Relaxed surfaces of SnGeHf2Pt2 (I-42d)

Miller indices refer to the conventional cell with roughly a = 6.2 Å, c = 12.4 Å. A slab's termination, or an adsorbate's site, needn't be the most stable one. Unless it was free, the lattice is the bulk crystal's, which may come from another functional.

A (112) slab (6 Ge, 12 Hf, 12 Pt and 6 Sn atoms), relaxed in r2SCAN+rVV10 with the first 12 atoms held:
36
Lattice="7.6209 0 0 0 8.8053 0 0 0 23.9905" pbc="T T F"
Hf 5.082 0 11.106
Hf 1.271 2.201 11.106
Hf 5.064 4.403 11.094
Hf 1.253 6.604 11.094
Pt 2.509 0.039 12.03
Pt 6.32 2.162 12.03
Pt 2.554 4.364 11.967
Pt 6.365 6.643 11.967
Ge 7.612 0 12.897
Ge 3.801 2.201 12.897
Sn 7.612 4.403 12.897
Sn 3.801 6.604 12.897
Hf 3.804 2.232 7.596
Hf 7.604 4.432 7.629
Hf 3.793 6.574 7.629
Hf 7.614 8.775 7.596
Pt 1.282 2.24 8.332
Pt 5.092 8.766 8.332
Pt 5.053 4.433 8.377
Pt 1.242 6.574 8.377
Sn 2.537 0.009 9.308
Sn 6.348 2.192 9.308
Ge 2.527 4.397 9.315
Ge 6.337 6.609 9.315
Hf 2.54 0.023 14.732
Hf 6.35 2.178 14.732
Hf 2.525 4.382 14.741
Hf 6.336 6.625 14.741
Pt 3.83 2.232 15.524
Pt 0.02 8.775 15.524
Pt 7.585 4.434 15.583
Pt 3.775 6.573 15.583
Ge 5.075 4.414 16.078
Ge 1.264 6.593 16.078
Sn 1.261 2.209 16.398
Sn 5.072 8.797 16.398

A (001) slab (4 Ge, 8 Hf, 8 Pt and 4 Sn atoms), relaxed in r2SCAN+rVV10:
24
Lattice="6.2263 0 0 0 6.2263 0 0 0 27.4411" pbc="T T F"
Pt 1.793 1.375 7.949
Sn 6.196 3.173 8.794
Hf 3.198 3.249 9.097
Ge 3.305 6.06 9.089
Hf 6.147 6.187 9.118
Pt 4.707 1.56 10.65
Pt 1.525 4.725 10.652
Ge 0.004 0.023 12.179
Hf 3.119 0.025 12.151
Sn 3.115 3.135 12.175
Hf 6.224 3.145 12.159
Pt 1.505 1.582 13.718
Pt 4.721 4.695 13.723
Hf 0.002 0.032 15.282
Sn 3.111 0.022 15.267
Hf 3.108 3.138 15.29
Ge 6.222 3.136 15.262
Pt 4.701 1.612 16.789
Pt 1.519 4.673 16.791
Hf 3.029 0.136 18.344
Hf 0.08 3.073 18.323
Ge 2.921 2.947 18.352
Sn 0.03 0.06 18.647
Pt 4.433 4.488 19.493

A (110) slab (6 Ge, 12 Hf, 12 Pt and 6 Sn atoms), relaxed in r2SCAN+rVV10:
36
Lattice="7.6209 0 0 -2.5341 7.1873 0 0 0 26.0844" pbc="T T F"
Sn 1.382 7.118 7.216
Ge -1.254 3.575 7.518
Hf 1.208 1.858 7.552
Hf 3.824 5.343 7.638
Pt -1.277 6.294 7.632
Pt 3.732 2.716 7.699
Hf 5.057 1.796 9.694
Pt 0.067 2.712 9.74
Hf 0.019 5.406 9.7
Sn 7.603 0.027 9.76
Ge 2.512 3.611 9.765
Pt 2.541 6.25 9.772
Ge 3.811 0.002 11.933
Pt 3.795 2.669 11.892
Sn -1.261 3.598 11.935
Hf 3.811 5.398 11.942
Hf 1.294 1.787 11.964
Pt -1.242 6.323 11.979
Hf 5.104 1.787 14.121
Sn 2.55 3.598 14.15
Hf 0.001 5.398 14.142
Pt 2.569 6.323 14.105
Ge 0.001 0.002 14.152
Pt -0.016 2.669 14.192
Sn 3.792 0.027 16.324
Pt 3.877 2.712 16.344
Ge 6.323 3.611 16.319
Pt -1.27 6.25 16.312
Hf 1.246 1.796 16.39
Hf 3.83 5.406 16.384
Pt -0.078 2.716 18.385
Hf 0.013 5.343 18.447
Hf 5.018 1.858 18.532
Pt 2.534 6.294 18.452
Ge 2.556 3.575 18.566
Sn -2.428 7.118 18.868

A (100) slab (8 Ge, 16 Hf, 16 Pt and 8 Sn atoms), relaxed in r2SCAN+rVV10:
48
Lattice="6.2263 0 0 0 12.4411 0 0 0 27.4525" pbc="T T F"
Pt 4.573 10.938 7.825
Pt 1.495 1.748 7.939
Sn 0.111 9.14 8.794
Sn 3.049 6.236 8.858
Ge 3.076 0.085 8.991
Hf 3.248 3.277 9.12
Ge 6.096 3.256 9.055
Hf 6.107 6.076 9.136
Hf 3.109 9.237 9.12
Hf 0.016 12.433 9.124
Pt 4.66 1.558 10.612
Pt 1.597 10.839 10.617
Pt 1.506 4.69 10.687
Pt 4.688 7.736 10.686
Hf 6.221 9.292 12.125
Hf 3.101 12.41 12.137
Hf 0.008 3.118 12.192
Sn 3.112 3.105 12.202
Ge 0.001 6.205 12.201
Hf 3.132 6.215 12.168
Ge 3.11 9.304 12.161
Sn 6.224 12.426 12.179
Pt 1.552 7.757 13.662
Pt 4.608 10.868 13.701
Pt 1.561 1.537 13.791
Pt 4.731 4.648 13.752
Ge 0.003 3.083 15.291
Hf 3.118 3.071 15.328
Hf 0.012 6.19 15.316
Sn 3.115 6.206 15.274
Sn 0.001 9.325 15.25
Hf 3.105 9.339 15.261
Ge 3.112 12.426 15.251
Hf 6.208 12.436 15.284
Pt 4.651 1.515 16.766
Pt 1.516 4.618 16.835
Pt 4.679 7.779 16.84
Pt 1.607 10.911 16.766
Hf 0.004 3.017 18.332
Hf 3.097 6.213 18.328
Hf 6.092 9.497 18.333
Hf 3.233 12.296 18.317
Ge 3.243 9.476 18.398
Ge 0.037 6.306 18.461
Sn 0.064 0.016 18.595
Sn 3.002 2.919 18.659
Pt 1.618 7.969 19.513
Pt 4.766 4.718 19.627

A (111) slab (10 Ge, 20 Hf, 20 Pt and 10 Sn atoms), relaxed in r2SCAN+rVV10 with the first 20 atoms held:
60
Lattice="8.8053 0 0 -4.4026 13.1971 0 0 0 25.3797" pbc="T T F"
Pt 6.565 2.942 11.099
Pt 2.24 2.916 11.172
Sn 0 4.395 11.654
Ge 4.403 4.395 11.654
Hf -2.201 11.004 11.658
Hf 2.201 10.984 11.65
Pt 4.442 12.473 12.136
Pt -0.039 12.447 12.21
Ge 2.201 0.729 12.692
Sn 6.604 0.729 12.692
Hf 0 7.338 12.695
Hf 4.403 7.317 12.688
Pt -2.162 8.781 13.247
Pt 2.162 8.807 13.174
Hf 2.201 3.651 13.726
Hf 6.604 3.672 13.733
Ge 0 10.26 13.729
Sn 4.403 10.26 13.729
Pt 4.442 5.14 14.211
Pt -0.039 5.114 14.285
Hf -2.232 12.491 7.651
Hf 2.226 12.464 7.659
Pt -0.022 0.595 8.215
Pt 4.421 0.666 8.153
Sn 2.19 2.332 8.324
Ge 6.606 2.004 8.618
Hf 0.032 8.767 8.617
Hf 4.373 8.766 8.664
Pt -2.24 10.233 9.002
Pt 2.233 10.21 9.048
Hf 6.579 5.078 9.546
Hf 2.227 5.089 9.577
Sn -0.007 11.659 9.615
Ge 4.408 11.653 9.625
Pt 0.033 6.561 10.011
Pt 4.383 6.523 10.065
Hf 0.033 1.471 10.638
Hf 4.376 1.484 10.639
Sn -2.193 8.018 10.618
Ge 2.199 8.011 10.62
Sn 2.192 6.56 14.717
Ge 6.614 6.553 14.69
Hf 0.023 0.077 14.813
Hf 4.386 0.056 14.813
Pt 2.18 1.483 15.239
Pt 6.636 1.448 15.305
Hf -2.176 9.499 15.848
Ge -0.014 2.968 15.905
Hf 2.183 9.494 15.856
Sn 4.419 2.952 16.12
Pt 0.033 10.975 16.237
Pt 4.371 10.957 16.307
Ge 2.214 12.337 16.44
Hf 4.439 5.777 16.749
Sn -2.205 12.409 16.748
Hf -0.024 5.652 16.8
Pt -2.202 7.22 17.131
Pt 2.236 7.271 17.256
Ge 4.418 8.602 17.466
Sn -0.005 8.624 17.824

A (111) slab (10 Ge, 20 Hf, 20 Pt and 10 Sn atoms), relaxed in r2SCAN+rVV10 with the first 20 atoms held:
60
Lattice="8.8053 0 0 -4.4026 13.1971 0 0 0 25.3797" pbc="T T F"
Pt 6.565 2.942 11.099
Pt 2.24 2.916 11.172
Sn 0 4.395 11.654
Ge 4.403 4.395 11.654
Hf -2.201 11.004 11.658
Hf 2.201 10.984 11.65
Pt 4.442 12.473 12.136
Pt -0.039 12.447 12.21
Ge 2.201 0.729 12.692
Sn 6.604 0.729 12.692
Hf 0 7.338 12.695
Hf 4.403 7.317 12.688
Pt -2.162 8.781 13.247
Pt 2.162 8.807 13.174
Hf 2.201 3.651 13.726
Hf 6.604 3.672 13.733
Ge 0 10.26 13.729
Sn 4.403 10.26 13.729
Pt 4.442 5.14 14.211
Pt -0.039 5.114 14.285
Hf -2.229 12.507 7.651
Hf 2.231 12.491 7.68
Pt 4.42 0.686 8.148
Pt -0.011 0.616 8.208
Sn 2.192 2.361 8.312
Ge 6.609 2.07 8.584
Hf 0.033 8.777 8.621
Hf 4.374 8.777 8.663
Pt -2.239 10.242 9
Pt 2.234 10.218 9.048
Hf 6.578 5.062 9.531
Hf 2.23 5.09 9.581
Sn -0.007 11.669 9.611
Ge 4.41 11.662 9.621
Pt 0.033 6.563 10.013
Pt 4.385 6.525 10.063
Hf 0.032 1.472 10.635
Hf 4.377 1.486 10.636
Sn -2.193 8.019 10.614
Ge 2.201 8.013 10.618
Sn 2.194 6.559 14.711
Ge 6.611 6.554 14.685
Hf 0.023 0.052 14.813
Hf 4.387 0.057 14.815
Pt 2.171 1.487 15.232
Pt 6.647 1.459 15.3
Ge -0.008 2.894 15.755
Hf -2.177 9.499 15.852
Hf 2.182 9.492 15.861
Sn 4.415 2.92 16.041
Pt 0.033 10.972 16.235
Pt 4.371 10.947 16.307
Ge 2.213 12.328 16.427
Sn -2.206 12.408 16.742
Hf -0.025 5.663 16.807
Hf 4.436 5.759 16.76
Pt -2.2 7.201 17.12
Pt 2.226 7.241 17.244
Ge 4.414 8.571 17.453
Sn -0.005 8.613 17.812
